Relaxed point defects in Sr7Nb6O21 (R-3)

Each is one defect in a periodic cell, named by the atoms that it adds and removes. Nearby atoms may have rearranged, and its site needn't be the most stable one. Unless it was free, the lattice is the bulk crystal's, which may come from another functional.

One interstitial F atom (FNb18O63Sr21), relaxed in r2SCAN with the lattice free:
103
Lattice="-8.5038 -4.9081 -0.0214 0.0165 -9.8447 -0.0174 0.0296 -3.2528 16.1539" pbc="T T T"
Sr -5.607 -9.933 -0.01
Sr -2.841 -4.915 -0.014
O -4.173 -12.228 0.075
O -4.394 -7.416 0.082
O -0.183 -5.062 0.127
F -7.075 -6.324 0.709
Nb -8.39 -8.116 1.037
Nb -5.66 -13.147 1.114
Nb -2.861 -8.189 1.142
O -7.01 -14.057 2.234
O -5.781 -11.46 2.244
O -6.905 -8.865 2.191
O -1.291 -8.931 2.217
O -2.89 -6.52 2.241
O -1.346 -4.18 2.233
O -4.133 -9.171 2.31
O -4.179 -4.026 2.295
Sr -2.807 -11.489 2.399
Sr 0.003 -6.524 2.394
O -0.257 -1.734 2.444
Sr -5.544 -6.52 2.548
Nb -5.654 -9.831 3.503
Nb -0.003 -9.847 3.496
Nb -2.764 -4.861 3.498
O -8.253 -13.086 4.47
O -4.351 -10.883 4.524
O -7.223 -10.439 4.46
O -1.544 -10.399 4.547
O -5.422 -8.184 4.53
O -7.14 -5.897 4.525
O -1.469 -5.927 4.506
O -2.572 -3.224 4.508
O -4.294 -5.556 4.556
Sr -5.65 -13.127 4.833
Sr -8.48 -8.141 4.809
Sr -2.816 -8.163 4.876
Nb -2.825 -11.453 5.975
Nb -5.653 -6.53 5.997
Nb 0.019 -6.543 5.962
O -6.884 -11.962 6.743
O -4.043 -12.606 6.773
O -3.18 -9.831 6.802
O -1.218 -7.665 6.779
O -6.902 -7.65 6.788
O -4.078 -7.073 6.824
O -5.996 -4.903 6.817
O -0.32 -4.911 6.779
O -1.242 -2.133 6.786
Sr -5.658 -9.805 7.377
Sr 0.015 -9.833 7.364
Sr -2.825 -4.906 7.365
Sr -5.651 -13.097 8.737
Sr 0.007 -3.276 8.748
Sr -2.815 -8.178 8.768
O -7.251 -15.88 9.345
O -8.164 -13.088 9.29
O -2.457 -13.102 9.3
O -4.407 -10.953 9.326
O -7.249 -10.339 9.325
O -1.583 -10.338 9.315
O -1.566 -6.003 9.317
O -5.317 -8.171 9.352
O -4.435 -5.41 9.358
Nb -2.809 -11.477 10.119
Nb 0.01 -6.554 10.142
Nb -5.667 -6.541 10.168
Sr -5.656 -9.854 11.288
Sr 0.002 -9.803 11.267
Sr -2.822 -4.917 11.262
O -5.915 -14.761 11.624
O -4.094 -12.522 11.557
O -7.008 -12.1 11.576
O -1.282 -12.065 11.57
O -3.048 -9.851 11.589
O -6.928 -7.569 11.645
O -1.347 -7.519 11.577
O -4.175 -7.144 11.627
O -0.206 -4.909 11.621
Nb -5.635 -13.094 12.604
Nb -2.871 -8.214 12.625
Nb 0.003 -3.255 12.617
O -5.404 -11.372 13.693
Sr -2.835 -11.428 13.687
Sr -5.654 -6.582 13.737
Sr -0.045 -6.567 13.659
O -8.379 -16.358 13.818
O -1.467 -9.055 13.824
O -4.308 -8.965 13.846
O -1.527 -3.915 13.814
O -4.345 -14.024 13.863
O -7.116 -13.74 13.889
O -2.766 -6.585 13.913
O -7.256 -9.066 13.961
Nb 0.016 -9.777 14.988
Nb -2.813 -4.889 14.988
Nb -5.767 -9.895 15.053
O -7.092 -11.395 15.586
O -1.484 -10.684 16.028
O -5.442 -8.032 15.983
O -7.063 -15.562 16.113
O -2.822 -13.074 16.114
Sr -0.125 -12.931 16.061
O -1.289 -5.632 16.08
